Relaxed structures from a DFT study of CH3NC(CH3)O adsorbed on Ru(10-15)

They can include metastable forms and reference structures, such as a clean host or a free molecule. Learned potentials proposed many of the starting structures, and made any amorphous part.

A slab (C3H6NORu80), relaxed in rev-vdW-DF2 with the first 40 atoms held:
91
Lattice="12.5651 0 0 -1.1695 10.7792 0 0 0 25" pbc="T T F"
Ru 6.883 0.747 6
Ru 6.591 3.442 6
Ru 6.299 6.136 6
Ru 6.006 8.831 6
Ru 0.308 0.034 6.134
Ru 0.016 2.728 6.134
Ru -0.276 5.423 6.134
Ru -0.569 8.118 6.134
Ru 4.544 1.856 6.803
Ru 4.252 4.551 6.803
Ru 3.96 7.246 6.803
Ru 3.667 9.941 6.803
Ru 10.535 1.143 6.937
Ru 10.242 3.838 6.937
Ru 9.95 6.533 6.937
Ru 9.657 9.227 6.937
Ru 2.498 0.271 7.607
Ru 2.205 2.966 7.607
Ru 1.913 5.661 7.607
Ru 1.621 8.355 7.607
Ru 8.196 2.252 7.741
Ru 7.903 4.947 7.741
Ru 7.611 7.642 7.741
Ru 7.318 10.337 7.741
Ru 0.159 1.381 8.411
Ru -0.134 4.075 8.411
Ru -0.426 6.77 8.411
Ru -0.718 9.465 8.411
Ru 6.149 0.667 8.544
Ru 5.857 3.362 8.544
Ru 5.564 6.057 8.544
Ru 5.272 8.752 8.544
Ru 10.385 2.49 9.214
Ru 10.092 5.185 9.214
Ru 9.8 7.88 9.214
Ru 9.508 10.574 9.214
Ru 3.81 1.777 9.348
Ru 3.518 4.471 9.348
Ru 3.225 7.166 9.348
Ru 2.933 9.861 9.348
Ru 8.348 0.908 10.008
Ru 8.057 3.601 10.008
Ru 7.763 6.293 10.007
Ru 7.47 8.991 10.009
Ru 1.768 0.191 10.112
Ru 1.476 2.882 10.115
Ru 1.184 5.584 10.114
Ru 0.89 8.276 10.113
Ru 6.003 2.013 10.793
Ru 5.709 4.711 10.795
Ru 5.419 7.406 10.794
Ru 5.125 10.099 10.795
Ru 11.979 1.295 10.941
Ru 11.675 3.993 10.937
Ru 11.392 6.695 10.939
Ru 11.101 9.385 10.953
Ru 3.928 0.426 11.647
Ru 3.636 3.122 11.645
Ru 3.345 5.813 11.645
Ru 3.052 8.509 11.646
Ru 9.629 2.406 11.737
Ru 9.336 5.104 11.734
Ru 9.051 7.799 11.715
Ru 8.76 10.491 11.714
Ru 1.583 1.533 12.328
Ru 1.289 4.228 12.321
Ru 1 6.923 12.327
Ru 0.702 9.62 12.329
Ru 7.552 0.821 12.47
Ru 7.26 3.516 12.469
Ru 6.967 6.21 12.47
Ru 6.672 8.904 12.471
Ru 11.892 2.679 13.088
Ru 11.605 5.326 13.084
Ru 11.335 8.051 13.128
Ru 11.043 10.72 13.126
Ru 5.324 1.941 13.229
Ru 5.034 4.636 13.232
Ru 4.744 7.331 13.23
Ru 4.449 10.026 13.229
N 10.46 8.133 14.981
O 10.337 10.418 14.99
H 10.694 6.056 15.225
H 9.023 6.627 15.427
C 10.063 9.277 15.526
C 10.077 6.88 15.633
H 10.25 6.909 16.72
H 8.312 8.756 16.656
C 9.246 9.324 16.787
H 9.005 10.366 17.017
H 9.788 8.88 17.636

A slab (C3H6NORu80), relaxed in rev-vdW-DF2 with the first 40 atoms held:
91
Lattice="12.5651 0 0 -1.1695 10.7792 0 0 0 25" pbc="T T F"
Ru 6.883 0.747 6
Ru 6.591 3.442 6
Ru 6.299 6.136 6
Ru 6.006 8.831 6
Ru 0.308 0.034 6.134
Ru 0.016 2.728 6.134
Ru -0.276 5.423 6.134
Ru -0.569 8.118 6.134
Ru 4.544 1.856 6.803
Ru 4.252 4.551 6.803
Ru 3.96 7.246 6.803
Ru 3.667 9.941 6.803
Ru 10.535 1.143 6.937
Ru 10.242 3.838 6.937
Ru 9.95 6.533 6.937
Ru 9.657 9.227 6.937
Ru 2.498 0.271 7.607
Ru 2.205 2.966 7.607
Ru 1.913 5.661 7.607
Ru 1.621 8.355 7.607
Ru 8.196 2.252 7.741
Ru 7.903 4.947 7.741
Ru 7.611 7.642 7.741
Ru 7.318 10.337 7.741
Ru 0.159 1.381 8.411
Ru -0.134 4.075 8.411
Ru -0.426 6.77 8.411
Ru -0.718 9.465 8.411
Ru 6.149 0.667 8.544
Ru 5.857 3.362 8.544
Ru 5.564 6.057 8.544
Ru 5.272 8.752 8.544
Ru 10.385 2.49 9.214
Ru 10.092 5.185 9.214
Ru 9.8 7.88 9.214
Ru 9.508 10.574 9.214
Ru 3.81 1.777 9.348
Ru 3.518 4.471 9.348
Ru 3.225 7.166 9.348
Ru 2.933 9.861 9.348
Ru 8.348 0.908 10.008
Ru 8.057 3.601 10.008
Ru 7.763 6.293 10.007
Ru 7.47 8.991 10.009
Ru 1.768 0.191 10.112
Ru 1.476 2.882 10.115
Ru 1.184 5.584 10.114
Ru 0.89 8.275 10.113
Ru 6.003 2.014 10.793
Ru 5.71 4.711 10.795
Ru 5.419 7.406 10.795
Ru 5.125 10.099 10.795
Ru 11.979 1.295 10.941
Ru 11.676 3.993 10.936
Ru 11.392 6.695 10.939
Ru 11.101 9.385 10.953
Ru 3.928 0.426 11.647
Ru 3.636 3.122 11.645
Ru 3.345 5.813 11.645
Ru 3.052 8.509 11.646
Ru 9.629 2.406 11.737
Ru 9.336 5.104 11.735
Ru 9.052 7.799 11.716
Ru 8.761 10.491 11.714
Ru 1.583 1.533 12.327
Ru 1.289 4.228 12.321
Ru 1 6.923 12.327
Ru 0.703 9.62 12.328
Ru 7.552 0.821 12.47
Ru 7.26 3.516 12.469
Ru 6.968 6.21 12.47
Ru 6.672 8.904 12.471
Ru 11.891 2.679 13.087
Ru 11.604 5.326 13.083
Ru 11.335 8.051 13.127
Ru 11.044 10.72 13.126
Ru 5.324 1.941 13.229
Ru 5.034 4.636 13.232
Ru 4.744 7.331 13.23
Ru 4.449 10.026 13.229
N 10.487 8.136 14.993
O 10.361 10.422 14.999
H 10.717 6.057 15.224
H 9.059 6.64 15.494
C 10.106 9.282 15.546
C 10.122 6.885 15.658
H 10.339 6.91 16.737
H 8.393 8.763 16.736
C 9.332 9.33 16.834
H 9.1 10.373 17.072
H 9.902 8.886 17.663

A slab (C3H6NORu80), relaxed in rev-vdW-DF2 with the first 40 atoms held:
91
Lattice="12.5651 0 0 -1.1695 10.7792 0 0 0 25" pbc="T T F"
Ru 6.883 0.747 6
Ru 6.591 3.442 6
Ru 6.299 6.136 6
Ru 6.006 8.831 6
Ru 0.308 0.034 6.134
Ru 0.016 2.728 6.134
Ru -0.276 5.423 6.134
Ru -0.569 8.118 6.134
Ru 4.544 1.856 6.803
Ru 4.252 4.551 6.803
Ru 3.96 7.246 6.803
Ru 3.667 9.941 6.803
Ru 10.535 1.143 6.937
Ru 10.242 3.838 6.937
Ru 9.95 6.533 6.937
Ru 9.657 9.227 6.937
Ru 2.498 0.271 7.607
Ru 2.205 2.966 7.607
Ru 1.913 5.661 7.607
Ru 1.621 8.355 7.607
Ru 8.196 2.252 7.741
Ru 7.903 4.947 7.741
Ru 7.611 7.642 7.741
Ru 7.318 10.337 7.741
Ru 0.159 1.381 8.411
Ru -0.134 4.075 8.411
Ru -0.426 6.77 8.411
Ru -0.718 9.465 8.411
Ru 6.149 0.667 8.544
Ru 5.857 3.362 8.544
Ru 5.564 6.057 8.544
Ru 5.272 8.752 8.544
Ru 10.385 2.49 9.214
Ru 10.092 5.185 9.214
Ru 9.8 7.88 9.214
Ru 9.508 10.574 9.214
Ru 3.81 1.777 9.348
Ru 3.518 4.471 9.348
Ru 3.225 7.166 9.348
Ru 2.933 9.861 9.348
Ru 8.342 0.905 10.019
Ru 8.053 3.602 10.012
Ru 7.766 6.296 10.008
Ru 7.467 8.989 10.013
Ru 1.772 0.192 10.116
Ru 1.476 2.887 10.115
Ru 1.184 5.581 10.115
Ru 0.892 8.275 10.116
Ru 6.003 2.016 10.771
Ru 5.71 4.707 10.788
Ru 5.414 7.407 10.79
Ru 5.125 10.097 10.778
Ru 11.963 1.297 10.938
Ru 11.674 3.994 10.934
Ru 11.383 6.689 10.935
Ru 11.09 9.383 10.936
Ru 3.94 0.428 11.646
Ru 3.638 3.111 11.642
Ru 3.055 8.518 11.646
Ru 9.619 2.406 11.746
Ru 9.331 5.1 11.748
Ru 3.337 5.815 11.652
Ru 9.038 7.8 11.746
Ru 8.741 10.493 11.745
Ru 1.576 1.531 12.324
Ru 1.282 4.227 12.326
Ru 0.993 6.922 12.326
Ru 0.699 9.619 12.324
Ru 7.534 0.819 12.468
Ru 7.249 3.513 12.469
Ru 6.967 6.211 12.465
Ru 6.661 8.903 12.471
Ru 11.886 2.653 13.081
Ru 11.59 5.347 13.079
Ru 11.303 8.043 13.079
Ru 11.011 10.738 13.083
Ru 5.025 4.659 13.218
Ru 4.742 7.304 13.224
Ru 5.279 1.949 13.286
Ru 4.404 10.016 13.282
N 5.367 1.773 15.337
O 4.323 10.263 15.293
H 5.567 3.852 15.542
C 5.432 0.594 15.945
C 5.314 2.978 16.168
H 4.304 3.135 16.581
H 6.043 2.949 16.992
C 5.436 0.466 17.444
H 4.195 10.186 17.71
H 6.368 0.875 17.864
H 4.6 1.017 17.897

A slab (C3H6NORu80), relaxed in rev-vdW-DF2 with the first 40 atoms held:
91
Lattice="12.5651 0 0 -1.1695 10.7792 0 0 0 25" pbc="T T F"
Ru 6.883 0.747 6
Ru 6.591 3.442 6
Ru 6.299 6.136 6
Ru 6.006 8.831 6
Ru 0.308 0.034 6.134
Ru 0.016 2.728 6.134
Ru -0.276 5.423 6.134
Ru -0.569 8.118 6.134
Ru 4.544 1.856 6.803
Ru 4.252 4.551 6.803
Ru 3.96 7.246 6.803
Ru 3.667 9.941 6.803
Ru 10.535 1.143 6.937
Ru 10.242 3.838 6.937
Ru 9.95 6.533 6.937
Ru 9.657 9.227 6.937
Ru 2.498 0.271 7.607
Ru 2.205 2.966 7.607
Ru 1.913 5.661 7.607
Ru 1.621 8.355 7.607
Ru 8.196 2.252 7.741
Ru 7.903 4.947 7.741
Ru 7.611 7.642 7.741
Ru 7.318 10.337 7.741
Ru 0.159 1.381 8.411
Ru -0.134 4.075 8.411
Ru -0.426 6.77 8.411
Ru -0.718 9.465 8.411
Ru 6.149 0.667 8.544
Ru 5.857 3.362 8.544
Ru 5.564 6.057 8.544
Ru 5.272 8.752 8.544
Ru 10.385 2.49 9.214
Ru 10.092 5.185 9.214
Ru 9.8 7.88 9.214
Ru 9.508 10.574 9.214
Ru 3.81 1.777 9.348
Ru 3.518 4.471 9.348
Ru 3.225 7.166 9.348
Ru 2.933 9.861 9.348
Ru 8.345 0.906 10.008
Ru 8.063 3.602 10.01
Ru 7.761 6.295 10.007
Ru 7.473 8.991 10.008
Ru 1.766 0.19 10.108
Ru 1.474 2.885 10.111
Ru 1.181 5.582 10.108
Ru 0.893 8.276 10.113
Ru 6.002 2.009 10.789
Ru 5.709 4.716 10.788
Ru 5.418 7.404 10.796
Ru 5.125 10.101 10.796
Ru 11.971 1.298 10.932
Ru 11.675 3.993 10.934
Ru 11.386 6.689 10.933
Ru 11.091 9.383 10.934
Ru 3.632 3.121 11.614
Ru 3.34 5.82 11.649
Ru 3.926 0.421 11.651
Ru 9.637 2.403 11.727
Ru 9.344 5.109 11.728
Ru 9.041 7.793 11.745
Ru 3.05 8.511 11.651
Ru 8.747 10.495 11.746
Ru 1.581 1.534 12.32
Ru 1.286 4.227 12.318
Ru 0.994 6.924 12.324
Ru 0.702 9.617 12.324
Ru 7.546 0.802 12.466
Ru 7.288 3.518 12.489
Ru 6.957 6.228 12.466
Ru 6.679 8.905 12.469
Ru 11.893 2.653 13.081
Ru 11.599 5.348 13.079
Ru 11.303 8.043 13.08
Ru 11.013 10.74 13.08
Ru 5.278 1.927 13.246
Ru 4.983 4.641 13.246
Ru 4.739 7.338 13.228
Ru 4.449 10.018 13.228
O 7.732 3.567 14.574
N 5.482 3.324 14.93
H 3.448 3.095 15.381
C 6.767 3.461 15.381
C 4.396 3.206 15.923
H 4.533 2.32 16.563
H 4.331 4.106 16.554
C 7.071 3.492 16.849
H 8.149 3.612 16.989
H 6.738 2.56 17.331
H 6.54 4.322 17.339
